Trigonal CdSb2S4 from first principles

CdSb2S4 was built from CaBi2S4 (R-3m; itself a constructed crystal) by replacing Ca by Cd, then replacing Bi by Sb.

VASP relaxed the cell in HSE06+D3, with PBE PAW potentials (S, Cd, Sb_GW), a 450 eV cutoff, Gaussian smearing of 0.02 eV, 25% exact exchange screened at 0.2 1/Å, and energies, forces and stresses corrected to twice the k-points along each axis by r2SCAN's change. A copy was also relaxed with r2SCAN+D3(BJ) (VASP).

Computing times, on virtual CPUs of a shared Intel Xeon server
Method | k-points | One run
HSE06+D3 (VASP) | 4×4×4 | 4.6 min on 12 CPUs
r2SCAN+D3(BJ) (VASP) | 7×7×7 | 2.8 min on 1 CPU
rSCAN (VASP) | 7×7×7 | 6.8 min on 1 CPU
SCAN0 (VASP) | 4×4×4 | 4.8 min on 8 CPUs
One run is the wall time to compute the 7-atom cell from scratch, at fixed geometry with those k-points, plus any analysis of its bands, orbitals and charges, which differs between methods. Semilocal runs correct the energies, forces and stresses of HSE06+D3 (VASP) for a coarse k-mesh, and a single run's time leaves them out.

Spin-orbit coupling is left out of the properties listed below, though the crystal holds Sb. The formation energy's elemental references include the S8 molecule. HSE06+D3 (VASP): In tests on layered crystals, this functional mostly had a layer's own lattice within 1%, but put the layers 2 to 3% too far apart. The HSE06+D3 k-mesh is coarse, which can put its gap about 0.05 eV off.

Property | Method and value
Band gap (eV) | HSE06+D3 gives 1.16, r2SCAN+D3(BJ) gives 0.81
Formation energy (eV/atom) | r2SCAN+D3(BJ) gives −0.445
Volume per atom (Å³) | HSE06+D3 gives 23.21, r2SCAN+D3(BJ) gives 23.02

In HSE06+D3 the conduction edge is mainly Sb p and S s. SCAN0 typically makes a semiconductor's gap 0.7 eV too wide. The hybrid SCAN0 in the program VASP disagrees on the band gap, giving 2.00 eV. Rev-vdW-DF2 in the program VASP disagrees on the band gap, giving 0.47 eV.

At 0 K, the machine-learned potential PET-MAD-S 1.6+D3(BJ) finds no imaginary vibration in a supercell of 28 atoms.

The crystal is trigonal (R-3m). Its primitive cell in JSON:
{"lattice_angstrom": [[-3.3708, -1.9461, 0.0], [3.3708, -1.9461, 0.0], [1.1236, 1.9461, 12.3862]], "species": ["S", "S", "S", "S", "Cd", "Sb", "Sb"], "fractional": [[0.2525, 0.1262, 0.3787], [0.7475, 0.8738, 0.6213], [0.585, 0.2925, 0.8775], [0.415, 0.7075, 0.1225], [0.0, 0.0, 0.0], [0.8451, 0.4226, 0.2677], [0.1549, 0.5774, 0.7323]]}